Relaxed surfaces of Fe2PdCu (P4mm)

Miller indices refer to the conventional cell with roughly a = 2.9 Å, c = 5.9 Å. A slab's termination, or an adsorbate's site, needn't be the most stable one. Unless it was free, the lattice is the bulk crystal's, which may come from another functional.

A (001) slab (3 Cu, 6 Fe and 3 Pd atoms, net moment 19.1 μB), relaxed in r2SCAN with the first 6 atoms held:
12
Lattice="2.9447 0 0 0 2.9447 0 0 0 30.3203" pbc="T T F"
Pd 0 0 11.443
Cu 1.472 1.472 13.008
Fe 0 0 14.374
Fe 1.472 1.472 15.751
Pd 0 0 17.312
Cu 1.472 1.472 18.877
Cu 1.472 1.472 7.13
Fe 0 0 8.492
Fe 1.472 1.472 9.903
Fe 0 0 20.238
Fe 1.472 1.472 21.654
Pd 0 0 23.143

A (110) slab (5 Cu, 10 Fe and 5 Pd atoms, net moment 31.4 μB), relaxed in r2SCAN:
20
Lattice="4.1645 0 0 0 5.8684 0 0 0 22.6089" pbc="T T F"
Cu 2.082 4.472 7.134
Fe 2.082 1.391 7.171
Pd 0 2.924 7.189
Fe 0 5.838 7.218
Fe 0 1.37 9.21
Pd 2.082 2.921 9.242
Cu 0 4.476 9.25
Fe 2.082 5.852 9.159
Fe 2.082 1.346 11.304
Pd 0 2.915 11.304
Cu 2.082 4.506 11.304
Fe 0 5.866 11.304
Fe 0 1.37 13.399
Pd 2.082 2.921 13.367
Cu 0 4.476 13.359
Fe 2.082 5.852 13.45
Fe 2.082 1.391 15.438
Pd 0 2.924 15.42
Fe 0 5.838 15.391
Cu 2.082 4.472 15.475

A (102) slab (5 Cu, 10 Fe and 5 Pd atoms, net moment 31.4 μB), relaxed in r2SCAN with the first 4 atoms held:
20
Lattice="2.9447 0 0 0 8.3141 0 0 0 22.73" pbc="T T F"
Fe 1.472 4.06 11.297
Cu 1.472 0.038 11.433
Fe 0 2.045 11.361
Pd 0 6.205 11.364
Cu 1.472 4.165 7.195
Fe 1.472 8.195 7.205
Pd 0 2.054 7.252
Fe 0 6.225 7.267
Fe 0 4.19 9.2
Fe 1.472 6.173 9.218
Pd 0 0.008 9.301
Cu 1.472 2.17 9.352
Fe 1.472 1.925 13.399
Pd 0 4.081 13.452
Cu 1.472 6.212 13.479
Fe 0 8.212 13.455
Fe 1.472 8.092 15.4
Pd 0 1.93 15.484
Fe 0 6.112 15.457
Cu 1.472 4.09 15.604

A (101) slab (4 Cu, 8 Fe and 4 Pd atoms, net moment 25.4 μB), relaxed in r2SCAN with the first 6 atoms held:
16
Lattice="2.9447 0 0 0 6.5658 0 0 0 24.1093" pbc="T T F"
Cu 1.472 3.35 10.475
Pd 0 1.291 11.09
Fe 1.472 5.801 11.705
Fe 0 3.911 12.404
Cu 1.472 2.03 13.107
Pd 0 6.536 13.721
Fe 0 0.122 7.349
Cu 1.472 4.675 7.787
Pd 0 2.638 8.402
Fe 1.472 0.609 9.129
Fe 0 5.246 9.708
Fe 1.472 4.472 14.357
Fe 0 2.511 15.021
Cu 1.472 0.679 15.835
Pd 0 5.13 16.327
Fe 1.472 3.068 16.785

A (100) slab (8 Cu, 16 Fe and 8 Pd atoms, net moment 50.8 μB), relaxed in r2SCAN:
32
Lattice="2.9447 0 0 0 11.7369 0 0 0 26.0589" pbc="T T F"
Fe 1.472 7.171 7.342
Cu 1.472 4.517 7.406
Pd 0 2.679 8.492
Pd 0 8.957 8.489
Fe 0 0.031 8.627
Fe 0 5.944 8.731
Cu 1.472 4.295 9.988
Fe 1.472 1.276 10.091
Fe 1.472 7.469 10.053
Cu 1.472 10.36 10.086
Fe 0 5.883 11.35
Pd 0 2.823 11.548
Pd 0 8.888 11.65
Fe 0 11.669 11.648
Cu 1.472 4.524 12.84
Fe 1.472 7.199 12.973
Fe 1.472 1.33 13.086
Cu 1.472 10.392 13.218
Pd 0 3.02 14.409
Fe 0 5.801 14.411
Pd 0 8.691 14.51
Fe 0 0.015 14.708
Fe 1.472 1.601 16.006
Cu 1.472 4.492 15.973
Fe 1.472 7.144 15.968
Cu 1.472 10.163 16.071
Fe 0 0.075 17.328
Fe 0 5.9 17.432
Pd 0 3.089 17.57
Pd 0 8.548 17.567
Fe 1.472 1.303 18.717
Cu 1.472 10.386 18.653

A (103) slab (7 Cu, 14 Fe and 7 Pd atoms, net moment 44.2 μB), relaxed in r2SCAN with the first 10 atoms held:
28
Lattice="2.9447 0 0 0 10.6057 0 0 0 25.363" pbc="T T F"
Fe 1.472 7.68 10.731
Pd 0 9.77 11.216
Cu 1.472 1.257 11.705
Fe 0 3.239 12.028
Fe 1.472 5.227 12.36
Pd 0 7.317 12.846
Cu 1.472 9.409 13.335
Fe 0 0.786 13.658
Fe 1.472 2.774 13.99
Pd 0 4.864 14.475
Fe 0 10.497 7.258
Fe 1.472 1.856 7.54
Pd 0 4.012 8.006
Cu 1.472 6.127 8.343
Fe 0 8.16 8.688
Fe 1.472 10.099 9.127
Pd 0 1.611 9.617
Cu 1.472 3.73 10.082
Fe 0 5.752 10.316
Cu 1.472 6.95 14.938
Fe 0 8.916 15.296
Fe 1.472 0.301 15.639
Pd 0 2.42 16.049
Cu 1.472 4.462 16.693
Fe 0 6.487 16.86
Fe 1.472 8.463 17.191
Pd 0 10.573 17.686
Cu 1.472 2.109 18.078

A (201) slab (8 Cu, 16 Fe and 8 Pd atoms, net moment 50.9 μB), relaxed in r2SCAN with the first 12 atoms held:
32
Lattice="2.9447 0 0 0 12.1006 0 0 0 25.3239" pbc="T T F"
Fe 1.472 5.937 10.664
Pd 0 1.401 11.043
Cu 1.472 8.97 11.424
Fe 0 4.244 11.757
Fe 1.472 11.629 12.092
Pd 0 7.093 12.472
Cu 1.472 2.561 12.852
Fe 0 9.936 13.185
Fe 1.472 5.221 13.52
Pd 0 0.685 13.9
Cu 1.472 8.253 14.28
Fe 0 3.527 14.613
Cu 1.472 3.992 7.258
Fe 0 11.539 7.636
Fe 1.472 6.539 7.922
Pd 0 2.054 8.096
Cu 1.472 9.643 8.438
Fe 0 4.964 8.918
Fe 1.472 0.261 9.294
Pd 0 7.837 9.572
Cu 1.472 3.221 9.938
Fe 0 10.611 10.239
Fe 1.472 10.938 15.015
Pd 0 6.408 15.34
Cu 1.472 1.827 15.734
Fe 0 9.134 16.067
Fe 1.472 4.524 16.37
Pd 0 12.078 16.832
Cu 1.472 7.469 17.266
Fe 0 2.91 17.416
Fe 1.472 10.105 17.642
Pd 0 5.461 18.183

A (210) slab (16 Cu, 32 Fe and 16 Pd atoms, net moment 101.9 μB), relaxed in r2SCAN:
64
Lattice="5.8684 0 0 0 13.1692 0 0 0 24.8154" pbc="T T F"
Pd 2.848 13.023 7.225
Fe 0.104 12.967 7.306
Cu 4.463 1.811 7.747
Fe 1.389 1.906 7.818
Cu 4.535 8.449 7.951
Fe 1.279 8.472 8.005
Pd 2.952 3.873 8.436
Pd 2.914 10.406 8.443
Fe 5.804 3.849 8.47
Fe 5.835 10.522 8.464
Cu 4.488 5.956 8.914
Fe 1.384 5.868 9.033
Cu 4.438 12.443 9.143
Fe 1.411 12.405 9.179
Fe 5.866 1.275 9.686
Pd 2.907 1.275 9.763
Pd 2.917 7.827 9.821
Fe 5.856 7.804 9.856
Cu 4.472 3.238 10.421
Fe 1.372 3.292 10.353
Fe 1.357 9.846 10.436
Cu 4.475 9.83 10.442
Fe 5.838 5.276 10.94
Pd 2.951 5.271 10.998
Fe 5.825 11.819 11.113
Pd 2.941 11.816 11.16
Fe 1.351 0.662 11.714
Cu 4.508 0.685 11.698
Fe 1.378 7.186 11.835
Cu 4.494 7.198 11.843
Pd 2.906 2.655 12.384
Fe 5.868 2.667 12.383
Pd 2.906 9.198 12.431
Fe 5.868 9.186 12.433
Fe 1.378 4.666 12.98
Cu 4.494 4.655 12.972
Fe 1.351 11.19 13.101
Cu 4.508 11.168 13.117
Pd 2.941 0.036 13.655
Fe 5.825 0.033 13.703
Pd 2.951 6.582 13.817
Fe 5.838 6.577 13.876
Fe 1.357 2.006 14.379
Cu 4.475 2.023 14.374
Cu 4.472 8.615 14.394
Fe 1.372 8.561 14.462
Pd 2.917 4.025 14.995
Fe 5.856 4.048 14.96
Pd 2.907 10.578 15.052
Fe 5.866 10.577 15.129
Fe 1.411 12.616 15.637
Cu 4.438 12.579 15.673
Fe 1.384 5.985 15.782
Cu 4.488 5.897 15.901
Fe 5.804 8.003 16.346
Fe 5.835 1.33 16.351
Pd 2.914 1.447 16.372
Pd 2.952 7.98 16.38
Fe 1.279 3.381 16.81
Cu 4.535 3.404 16.864
Fe 1.389 9.947 16.997
Cu 4.463 10.041 17.068
Fe 0.104 12.055 17.509
Pd 2.848 11.998 17.591

A (211) slab (8 Cu, 16 Fe and 8 Pd atoms, net moment 50.7 μB), relaxed in r2SCAN with the first 12 atoms held:
32
Lattice="6.5658 0 0 2.6414 6.0316 0 0 0 24.2187" pbc="T T F"
Pd 2.612 0.294 10.353
Fe 1.877 2.772 10.654
Fe 7.873 5.178 10.995
Cu 4.671 1.549 11.338
Pd 3.933 4.028 11.638
Fe 0.556 0.475 11.939
Fe 6.552 2.881 12.28
Cu 5.992 5.283 12.623
Pd 2.612 1.731 12.923
Fe 1.877 4.21 13.224
Fe 5.231 0.584 13.565
Cu 4.671 2.986 13.908
Fe 2.714 5.813 7.335
Cu 5.97 2.251 7.536
Pd 5.218 4.742 7.827
Fe 1.886 1.252 8.117
Fe 7.833 3.713 8.442
Cu 4.589 0.124 8.641
Pd 3.866 2.559 9.001
Fe 3.216 5.002 9.423
Fe 6.562 1.372 9.655
Cu 5.962 3.799 10.06
Pd 3.939 5.485 14.194
Fe 7.141 1.954 14.517
Fe 6.533 4.361 14.824
Cu 3.371 0.671 15.318
Pd 2.686 3.205 15.555
Fe 8.454 5.674 15.759
Fe 5.238 2.119 16.095
Cu 4.74 4.589 16.46
Pd 1.178 1.016 16.705
Fe 7.093 3.504 16.899

A (212) slab (9 Cu, 18 Fe and 9 Pd atoms, net moment 56.9 μB), relaxed in r2SCAN with the first 12 atoms held:
36
Lattice="6.5658 0 0 -1.3207 6.4508 0 0 0 23.9703" pbc="T T F"
Fe 4.481 4.278 10.744
Cu 2.03 1.088 10.823
Pd -0.029 2.682 10.783
Fe 2.59 5.907 10.781
Fe 4.481 1.589 11.946
Fe 2.59 3.219 11.983
Cu 0.709 4.85 12.024
Pd 5.216 6.445 11.984
Fe 3.16 5.352 13.147
Fe 2.59 0.53 13.184
Cu 0.709 2.162 13.226
Pd 5.216 3.756 13.186
Fe 5.245 0.99 7.336
Cu 3.352 2.651 7.326
Pd 1.35 4.254 7.302
Fe -0.696 5.872 7.29
Cu 3.204 0.083 8.305
Pd 1.186 1.648 8.32
Fe 5.727 3.262 8.338
Fe 3.842 4.938 8.278
Fe 5.817 0.491 9.583
Fe 3.964 2.09 9.563
Cu 2.078 3.732 9.643
Pd -0.003 5.348 9.631
Pd 5.191 1.089 14.335
Fe 3.129 2.704 14.351
Fe 1.209 4.297 14.394
Cu -0.633 5.97 14.354
Fe 1.315 1.56 15.633
Pd 3.975 4.85 15.632
Fe 1.89 6.382 15.61
Cu -0.585 3.152 15.763
Fe 1.806 3.858 16.614
Fe -0.107 5.455 16.625
Cu 5.848 0.677 16.728
Pd 3.745 2.182 16.688

A (114) slab (9 Cu, 18 Fe and 9 Pd atoms, net moment 57 μB), relaxed in r2SCAN with the first 12 atoms held:
36
Lattice="4.1645 0 0 0 10.1887 0 0 0 24.0314" pbc="T T F"
Fe 2.082 4.164 10.738
Fe 2.082 1.669 10.812
Pd 2.082 6.765 10.815
Cu 2.082 9.369 10.895
Fe 0 2.462 11.937
Pd 0 5.063 12.014
Fe 0 10.156 12.011
Cu 0 7.667 12.094
Fe 2.082 0.76 13.137
Pd 2.082 3.361 13.213
Fe 2.082 8.453 13.21
Cu 2.082 5.965 13.293
Cu 0 4.175 7.345
Fe 0 6.708 7.324
Fe 0 9.199 7.305
Pd 0 1.651 7.381
Fe 2.082 5.241 8.302
Fe 2.082 7.666 8.335
Pd 2.082 0.054 8.366
Cu 2.082 2.743 8.367
Fe 0 3.346 9.614
Fe 0 5.84 9.556
Cu 0 0.839 9.741
Pd 0 8.444 9.657
Fe 0 9.262 14.35
Pd 0 1.713 14.394
Cu 0 4.319 14.413
Fe 0 6.776 14.389
Fe 2.082 4.899 15.635
Fe 2.082 7.432 15.604
Pd 2.082 10.071 15.617
Cu 2.082 2.393 15.906
Fe 0 3.483 16.629
Fe 0 5.912 16.597
Pd 0 8.456 16.707
Cu 0 0.925 16.776
